Relaxed structures: amorphous Nb44Ge39Ti17 oxide

A learned potential made each cell by melting and quenching, and DFT then relaxed it at 0 K.

A cell of the glass, with its volume free (Ge12Nb14O69Ti5), relaxed in r2SCAN+rVV10:
100
Lattice="11.0433 0 0 0 11.0433 0 0 0 11.0433" pbc="T T T"
Nb 10.777 3.565 0.02
O 3.983 6.767 0.006
O 5.026 1.623 0.101
O 1.536 2.941 0.124
Ti 3.313 8.494 0.109
Ti 5.424 5.837 0.31
O 9.201 7.172 0.29
Nb 3.542 2.717 0.619
Ge 10.809 6.651 0.644
O 7.477 0.563 0.719
O 9.58 2.329 0.656
O 4.569 4.219 0.75
O 1.734 9.139 0.752
Ti 7.77 8.083 1.112
O 10.905 4.952 1.247
O 6.459 6.866 1.369
O 4.047 8.526 1.997
O 0.363 7.432 2.094
O 6.938 9.567 2.142
Ge 1.269 9.176 2.445
O 6.689 2.356 2.454
O 3.287 2.577 2.499
Nb 7.09 0.447 2.575
O 8.806 7.751 2.841
O 2.197 10.643 2.991
O 10.7 9.627 3.088
Nb 5.172 9.154 3.283
O 5.389 0.006 3.395
O 0.35 1.905 3.368
O 4.93 4.492 3.516
O 7.318 5.535 3.495
O 8.552 0.638 3.706
O 8.83 3.257 3.682
Nb 6.899 3.712 3.785
Nb 10.24 7.919 3.903
O 1.556 8.192 3.974
Ge 1.457 0.736 4.077
O 6.513 8.154 4.128
Nb 3.781 3.303 4.276
Nb 9.831 1.976 4.554
O 11 6.184 4.555
O 5.549 2.479 4.837
Ge 7.084 6.684 4.785
O 4.165 8.647 4.825
O 2.367 4.44 4.864
O 2.813 1.463 4.999
O 0.257 0.379 5.373
O 8.661 7.127 5.427
Ge 2.565 8.416 5.382
O 10.889 3.554 5.569
O 7.307 4.013 5.631
Nb 0.766 5.068 5.795
O 10.328 8.814 5.786
O 5.926 6.327 6.069
O 2.181 9.955 6.18
O 9.174 1.699 6.262
O 4.666 10.963 6.338
O 4.285 3.656 6.47
O 2.16 7.115 6.463
Ge 6.061 3.212 6.583
Ti 3.022 0.595 6.781
Ti 0.264 10.165 6.877
Nb 9.497 7.524 7.182
O 7.345 9.975 7.216
Ge 6.082 0.126 7.324
O 6.62 1.757 7.333
O 10.716 6.125 7.315
O 2.256 2.453 7.385
O 1.69 4.985 7.704
O 10.112 11.01 7.783
Ge 3.218 4.079 7.876
O 8.039 6.19 7.87
O 8.816 3.333 8.041
O 6.28 4.273 8.027
Nb 5.779 6.288 7.956
O 0.32 8.471 8
O 1.551 0.19 8.106
Ge 9.512 1.645 8.053
O 4.027 5.706 8.278
O 5.922 8.066 8.444
O 3.869 0.972 8.494
Nb 1.516 7.076 8.469
O 8.857 8.522 8.591
Ge 7.212 9.245 8.923
Nb 8.076 4.622 9.063
O 6 10.796 9.098
Nb 1.848 1.759 9.188
O 10.98 2.26 9.152
O 2.724 8.169 9.238
O 8.475 1.012 9.348
O 3.227 3.304 9.492
O 9.798 4.717 9.947
O 6.477 5.842 9.864
Ge 4.499 0.315 10.04
O 0.755 6.594 10.201
O 7.374 3.438 10.493
O 2.744 0.885 10.675
O 7.34 8.993 10.654
Ge 8.061 1.865 10.805
O 4.434 9.792 10.778

A cell of the glass, with its volume free (Ge12Nb14O69Ti5), relaxed in r2SCAN+rVV10:
100
Lattice="11.261 0 0 0 11.261 0 0 0 11.261" pbc="T T T"
O 1.642 5.493 0.196
O 5.014 9.149 0.364
O 5.72 3.509 0.486
O 10.04 6.317 0.498
Nb 0.068 7.826 0.807
Ge 5.833 7.735 0.891
O 10.181 9.23 0.91
O 5.3 0.508 1.01
O 7.59 8.134 1.119
Ge 8.484 9.652 1.151
O 10.182 1.612 1.406
O 7.918 5.563 1.477
Ge 5.799 2.101 1.563
O 2.247 3.011 1.719
Ge 1.431 4.543 1.654
O 1.475 8.585 1.811
O 10.981 4.258 1.91
O 7.442 1.684 2.006
Nb 9.527 5.398 2.339
O 5.166 6.968 2.282
O 2.336 0.188 2.575
Ge 9.007 2.032 2.657
O 10.721 7.044 2.666
O 1.95 5.693 2.848
O 8.42 10.192 2.786
O 4.77 2.451 2.912
O 8.864 3.689 3.215
Nb 1.884 9.773 3.263
O 11.154 10.405 3.292
Nb 2.417 1.985 3.366
O 3.65 9.106 3.377
Ti 4.685 7.724 3.857
O 0.856 2.162 4.059
O 9.166 1.102 4.186
O 9.13 5.942 4.207
O 3.114 3.86 4.304
O 6.305 4.32 4.262
Nb 9.64 10.296 4.28
Ge 10.81 7.264 4.446
O 6.161 8.424 4.623
Ti 2.207 5.541 4.656
O 0.966 8.479 4.658
Nb 4.891 3.213 4.822
O 9.552 8.458 4.778
O 3.609 1.461 4.944
O 3.608 6.673 4.852
Ti 7.996 4.635 4.973
O 0.409 5.918 5.116
O 2.258 10.513 5.171
O 6.173 1.753 5.377
O 7.849 10.62 5.502
O 8.612 3.151 5.835
Nb 7.885 1.414 5.852
Ge 6.567 9.459 5.97
O 10.772 10.521 5.989
Ti 3.65 0.19 6.316
O 5.118 10.394 6.32
O 7.334 5.447 6.432
O 4.644 3.905 6.549
O 2.309 5.018 6.546
Nb 1.062 9.623 6.459
O 1.641 7.817 7.091
O 7.133 8.403 7.216
O 2.357 10.657 7.523
O 7.871 1.121 7.634
O 3.85 1.506 7.583
O 4.891 6.481 7.574
O 10.206 7.629 7.601
Nb 3.583 5.102 7.768
Ge 6.482 5.79 7.895
Ti 8.643 8.292 8.34
Nb 0.578 7.305 8.535
O 0.433 9.575 8.47
O 8.673 10.104 8.59
O 7.727 6.555 8.824
O 5.787 4.439 8.914
Ge 2.987 1.918 9.026
O 11.234 5.511 9.009
O 2.365 6.077 8.998
O 1.355 1.216 9.089
O 2.739 3.685 9.094
Ge 1.492 10.668 9.387
Nb 7.864 0.313 9.476
O 6.007 10.804 9.459
O 9.647 1.29 9.83
Ge 1.313 4.722 9.881
O 7.015 1.97 9.954
O 9 7.971 10.143
O 3.02 10.134 10.067
Ge 6.648 3.623 10.257
O 8.166 4.517 10.342
O 3.917 1.398 10.374
O 0.79 7.91 10.358
O 0.516 3.243 10.579
Nb 4.674 10.847 10.743
Nb 11.037 1.532 10.94
Nb 8.169 6.37 10.858
O 6.227 6.589 10.9
O 0.566 11.079 10.932
O 8.049 10.819 11.24

A cell of the glass, with its volume free (Ge12Nb14O71Ti6), relaxed in r2SCAN+rVV10:
103
Lattice="11.7439 0 0 0 11.7439 0 0 0 11.7439" pbc="T T T"
O 8.082 0.375 0.126
O 3.437 3.56 0.637
Ti 7.239 4.907 0.563
O 10.204 7.741 0.583
Ge 9.798 0.116 0.748
O 8.08 2.999 0.914
O 5.456 1.822 0.965
Ge 9.928 3.42 1.145
O 7.138 6.552 1.14
Ge 7.139 1.499 1.16
O 10.401 1.688 1.225
O 9.073 5.076 1.34
Ge 1.69 7.434 1.567
O 1.464 5.736 1.843
Nb 8.985 7.014 1.871
O 3.285 8.03 1.894
O 5.939 4.275 2.015
O 8.117 8.76 2.038
Nb 4.52 3.183 2.119
O 11.256 3.927 2.276
O 9.607 11.033 2.306
O 1.869 2.378 2.366
O 0.618 8.539 2.513
O 2.235 11.069 2.68
O 7.28 0.823 2.8
Nb 1.191 4.22 3.02
Ge 1.644 0.902 3.216
O 5.338 9.248 3.209
O 10.272 6.648 3.25
O 3.321 4.227 3.416
O 0.092 0.056 3.506
O 4.621 1.784 3.507
Ge 3.865 8.366 3.512
O 7.9 6.886 3.645
Nb 7.127 8.706 3.649
Nb 1.019 9.891 3.69
Ge 6.162 1.239 4.112
O 9.857 1.54 4.139
O 9.098 4.231 4.104
Nb 9.899 11.366 4.146
O 4.121 6.792 4.197
O 8.169 10.079 4.425
O 0.422 3.092 4.541
O 1.389 5.477 4.511
O 2.558 9.102 4.489
Ti 9.338 5.935 4.705
O 11.133 9.922 4.713
O 2.137 0.978 4.931
O 6.841 2.678 4.854
Ti 10.216 3.095 4.997
Nb 3.565 5.273 5.147
O 6.335 7.953 5.28
O 6.13 11.684 5.276
O 10.78 5.209 5.719
O 5.233 4.764 5.8
O 9.181 7.69 5.963
O 9.165 11.717 5.977
Nb 1.467 2.248 6.138
O 2.61 3.644 6.09
O 7.804 5.62 6.139
Nb 6.857 3.794 6.359
Nb 0.742 5.931 6.436
Nb 7.518 10.971 6.424
O 8.852 3.035 6.492
O 2.673 6.247 6.496
O 11.244 2.308 6.618
Ge 7.406 7.48 6.572
O 0.11 7.665 6.721
O 7.452 9.278 7.091
Ge 10.272 8.238 7.297
O 5.822 2.663 7.424
O 1.865 1.43 7.786
O 10.17 9.875 7.757
O 7.049 0.075 8.008
Ti 9.946 2.655 7.961
O 0.613 4.969 7.963
O 6.988 6.961 8.22
O 7.254 4.253 8.404
O 9.711 7.084 8.501
O 9.854 4.364 8.673
Nb 8.355 5.82 8.924
O 11.717 11.516 8.853
O 9.067 1.515 9.069
Ge 0.891 1.156 9.236
O 11.539 2.538 9.165
Nb 5.871 3.121 9.406
O 4.001 3.145 9.472
Ti 7.842 0.357 9.632
Ge 10.512 10.424 9.552
O 11.357 8.908 9.809
O 8.753 10.568 9.816
Nb 11.548 4.489 9.864
O 6.421 1.551 10.152
O 11.413 6.245 10.341
O 1.586 4.227 10.44
O 1.915 1.381 10.631
O 8.233 5.728 10.683
Ti 2.787 2.988 10.8
O 6.153 4.248 10.88
Ge 11.435 7.807 11.107
O 10.604 3.822 11.311
O 10.799 11.065 11.344
O 1.335 7.9 11.692

A cell of the glass, with its volume free (Ge13Nb14O71Ti5), relaxed in r2SCAN+rVV10:
103
Lattice="12.0081 0 0 0 12.0081 0 0 0 12.0081" pbc="T T T"
O 4.47 1.192 0.027
Ge 4.81 2.93 0.048
Ge 11.991 6.198 0.262
O 8.331 10.598 0.257
O 3.04 6.576 0.387
O 5.236 8.112 0.433
Nb 6.599 9.401 0.448
O 10.273 6.034 0.542
Nb 0.602 -0.001 0.624
O 2.41 11.72 0.691
O 6.336 3.062 0.812
O 10.481 11.705 0.809
O 10.095 8.643 0.904
O 0.618 4.462 1.013
O 5.391 10.747 0.994
O 3.529 3.609 1.053
O 0.645 2.087 1.171
Ti 4.166 0.097 1.385
O 8.2 1.375 1.416
Ge 9.144 7.105 1.398
Ge 8.853 11.799 1.476
O 0.637 7.09 1.661
O 7.896 5.845 1.93
Ge 2.313 6.775 2.017
Nb 1.967 3.472 2.077
O 7.352 8.756 2.141
Nb 6.757 2.133 2.532
O 0.477 11.845 2.539
O 5.377 0.955 2.574
O 2.787 1.655 2.632
O 2.43 5.219 2.821
O 2.962 8.132 2.918
O 8.55 11.065 3.037
O 9.741 7.295 3.111
Ti 6.763 5.443 3.229
O 3.114 11.145 3.276
O 6.174 3.718 3.36
Ge 1.855 0.408 3.46
O 5.687 6.905 3.508
Ge 6.539 8.421 3.651
O 0.993 3.189 3.786
Ti 3.523 9.481 3.971
O 5.31 9.619 3.997
O 7.758 1.549 4.109
O 10.356 4.595 4.093
Ge 9.457 6.127 4.352
Ge 8.5 0.03 4.51
O 7.837 5.596 4.662
O 10.206 0.182 4.881
O 1.265 0.713 5.046
Nb 11.741 3.727 4.995
O 7.669 8.527 5.003
O 0.697 7.733 5.564
O 2.994 9.304 5.702
O 7.494 11.267 5.731
O 10.042 6.685 5.913
O 11.27 2.291 6.02
O 0.464 10.492 5.964
Nb 11.672 0.313 6.091
O 0.389 5.07 6.068
Ge 7.289 9.628 6.316
Nb 1.418 9.14 6.734
Nb 11.693 6.748 6.793
O 5.843 9.071 7.144
O 10.434 11.343 7.302
O 11.22 8.652 7.619
O 8.332 9.526 7.733
O 0.589 0.732 7.762
O 1.321 7.336 7.962
O 9.395 3.482 8.196
O 1.839 9.872 8.422
Nb 10.05 9.912 8.376
O 2.681 2.717 8.482
O 11.423 5.727 8.484
Nb 5.754 8.729 9.056
Nb 1.312 1.571 9.231
O 7.185 7.46 9.201
O 4.548 10.285 9.171
O 11.95 2.994 9.361
Nb 10.263 4.248 9.452
Ti 0.953 6.34 9.51
O 2.557 5.447 9.562
Ge 3.063 3.821 9.819
O 4.443 7.587 9.826
Ti 2.901 10.447 9.785
O 2.451 0.187 9.882
O 10.284 10.932 9.946
O 9.119 5.684 9.999
O 9.701 8.58 10.134
Ge 8.514 7.26 10.327
O 4.686 3.683 10.475
O 6.59 9.573 10.548
O 0.082 5.007 10.815
O 2.005 2.939 10.927
O 0.544 7.367 10.934
O 0.244 1.091 10.98
O 10.24 3.222 11.217
O 2.879 9.322 11.261
Nb 0.048 3.087 11.541
Ge 3.79 7.858 11.476
Nb 10.338 9.962 11.655
O 0.183 10.296 11.798
O 7.95 7.588 11.98

A cell of the glass, with its volume free (Ge12Nb14O71Ti6), relaxed in r2SCAN+rVV10:
103
Lattice="11.4223 0 0 0 11.4223 0 0 0 11.4223" pbc="T T T"
O 8.808 6.949 0.108
O 8.703 10.24 0.053
O 2.014 0.92 0.504
Ge 6.291 2.2 0.55
O 5.068 7.812 0.57
O 5.319 0.776 0.782
O 11.216 10.6 0.802
Nb 9.507 2.414 0.903
O 3.579 10.245 0.932
O 3.402 5.802 1.056
Nb 3.567 0.759 1.536
O 1.361 7.367 1.641
O 7.714 5.162 1.664
O 1.321 4.392 1.801
Nb 9.553 10.303 1.794
O 9.45 0.799 1.922
O 3.644 2.642 1.918
O 8.139 8.739 1.932
Ge 4.863 6.803 1.963
O 10.298 6.109 2.125
Nb 8.515 6.832 2.107
O 6.674 2.64 2.239
Ti 3.177 4.336 2.256
O 9.999 3.483 2.38
O 5.11 5.007 2.397
O 10.618 8.957 2.684
Ge 6.688 4.286 2.773
O 6.451 7.205 2.819
Nb 11.33 4.749 2.941
O 5.273 9.739 2.969
Ti 0.789 8.198 3.134
O 3.746 7.412 3.236
O 3.493 0.235 3.322
O 2.07 9.476 3.3
Ti 6.878 9.128 3.388
O 8.177 10.57 3.438
Ge 3.686 9.929 3.787
O 3.005 4.781 4.008
O 0.594 6.33 4.075
O 8.592 6.8 4.051
O 7.159 4.575 4.388
O 10.661 11.261 4.433
O 0.02 3.768 4.539
Ge 3.561 6.339 4.649
O 9.125 2.131 4.72
Nb 8.728 0.319 5.044
O 0.472 8.49 5.133
O 6.615 8.553 5.126
O 5.171 6.23 5.222
Nb 7.052 6.332 5.249
O 6.879 0.176 5.512
O 4.072 9.598 5.451
Ge 11.159 10.018 5.559
Ge 10.389 2.941 5.668
O 2.56 7.09 5.848
O 9.387 9.659 5.795
Ge 0.824 6.651 5.851
O 11.331 1.862 6.603
O 9.526 4.196 6.552
Ti 5.524 9.324 6.569
O 1.197 5.073 6.775
O 6.983 5.336 6.811
O 10.741 6.893 6.797
O 8.825 0.635 6.932
O 8.123 7.339 6.855
O 0.351 10.578 7.05
Ge 8.712 8.935 7.227
Ti 7.036 0.574 7.438
O 2.562 0.672 7.41
O 5.404 7.8 7.528
O 7.197 9.839 7.469
O 5.187 11.078 7.517
Ge 10.078 5.459 7.604
Ti 0.807 0.783 7.823
O 6.327 2.328 7.871
O 3.631 3.935 8.163
Nb 6.74 6.577 8.368
Ge 3.825 0.19 8.501
Nb 1.695 4.298 8.476
O 1.208 2.618 8.745
O 8.803 5.866 8.829
O 9.354 9.26 8.813
O 11.139 4.992 8.929
Nb 5.164 3.253 9.001
O 7.538 0.161 9.224
O 5.858 5.19 9.187
O 0.587 0.073 9.522
O 4.282 1.579 9.466
O 7.193 7.939 9.542
O 3.427 10.253 9.513
Nb 7.784 9.874 9.895
O 2.095 5.103 10.156
Nb 9.87 5.805 10.536
O 2.796 7.913 10.53
O 5.928 9.901 10.519
O 5.523 3.349 10.929
O 0.066 6.67 10.895
Nb 4.238 9.266 10.973
Ge 0.502 0.398 11.2
O 10.96 1.875 11.345
O 9.646 4.182 11.275
O 7.915 1.982 11.374
Nb 1.915 6.587 11.388

A cell of the glass, with its volume free (Ge13Nb14O71Ti5), relaxed in r2SCAN+rVV10:
103
Lattice="11.2735 0 0 0 11.2735 0 0 0 11.2735" pbc="T T T"
O 3.367 10.344 0.004
O 6.643 1.249 0.116
O 6.096 10.153 0.138
O 0.462 10.354 0.06
Nb 2.665 2.813 0.169
O 3.275 7.034 0.24
Nb 1.574 6.154 0.404
O 1.807 1.275 0.456
O 1.678 4.329 0.821
Nb 11.008 0.577 0.945
O 5.662 7.754 1.009
Nb 7.529 11.167 0.961
Ge 7.388 7.502 1.06
O 0.157 7.021 1.218
O 3.876 3.022 1.65
O 9.39 0.125 1.742
O 7.587 5.901 1.667
Ge 3.157 10.584 1.708
O 4.377 0.526 1.955
O 6.599 3.055 1.968
Nb 4.122 7.3 1.966
O 7.917 8.974 1.955
O 2.281 6.566 2.406
O 1.548 10.864 2.378
O 0.244 1.728 2.532
O 4.997 5.706 2.559
O 3.696 9.136 2.593
Ti 6.68 4.696 2.711
O 6.894 0.513 2.773
Nb 5.142 2.147 2.77
Nb 0.546 7.074 3.261
O 10.316 8.276 3.341
O 0.149 5.253 3.444
Ge 8.682 8.806 3.571
Nb 1.384 0.964 3.79
O 5.161 3.755 3.923
O 3.017 1.879 4.101
O 7.836 4.635 4.053
O 4.265 7.328 4.185
O 7.711 7.481 4.256
O 1.742 8.296 4.325
O 5.712 9.749 4.271
O 8.452 10.292 4.425
Ti 4.209 5.362 4.467
Ge 6.856 11.129 4.506
O 5.409 1.169 4.553
O 2.861 10.767 4.575
O 2.546 4.996 4.777
Nb 3.981 9.216 4.787
O 0.768 2.741 5.061
O 0.366 0.334 5.273
Nb 0.546 4.653 5.304
O 0.265 6.683 5.358
Ge 8.301 4.387 5.7
Nb 3.927 0.903 5.777
O 10.022 4.409 5.781
Ge 7.682 7.418 6.006
O 5.044 5.356 6.122
Ge 1.286 7.972 6.064
O 7.109 0.362 6.236
O 7.647 2.884 6.193
O 4.512 10.546 6.318
O 9.161 8.24 6.397
Ge 0.591 1.623 6.479
O 3.07 8.536 6.467
O 7.686 5.757 6.637
O 6.166 8.093 6.592
O 0.384 9.337 6.664
O 2.3 1.528 6.958
O 1.209 4.583 7.093
O 4.757 1.893 7.197
Nb 6.92 1.728 7.545
Ge 10.125 9.246 7.466
O 10.681 2.173 7.579
O 1.56 7.101 7.643
O 9.555 10.851 7.797
Nb 5.345 5.112 7.941
O 6.288 3.612 8.316
O 3.614 4.166 8.298
Ge 2.191 5.446 8.276
Ge 3.1 8.178 8.274
Ge 6.091 8.206 8.374
O 3.72 6.493 8.467
Ti 3.289 2.143 8.644
O 8.308 1.669 8.705
O 7.465 9.164 8.734
O 4.613 8.989 8.831
O 0.596 0.217 8.886
O 5.985 0.374 8.923
Ti 10.129 0.955 8.874
O 6.243 6.518 8.894
O 10.165 8.509 9.074
O 3.321 0.333 9.2
O 1.977 9.002 9.311
O 1.956 2.876 9.593
O 1.42 5.725 9.845
Ge 8.72 8.967 9.947
Ti 1.753 10.636 9.984
Nb 5.074 0.236 10.434
O 4.287 2.211 10.386
O 10.407 1.499 10.755
O 8.736 10.494 10.766
O 8.298 7.55 10.872
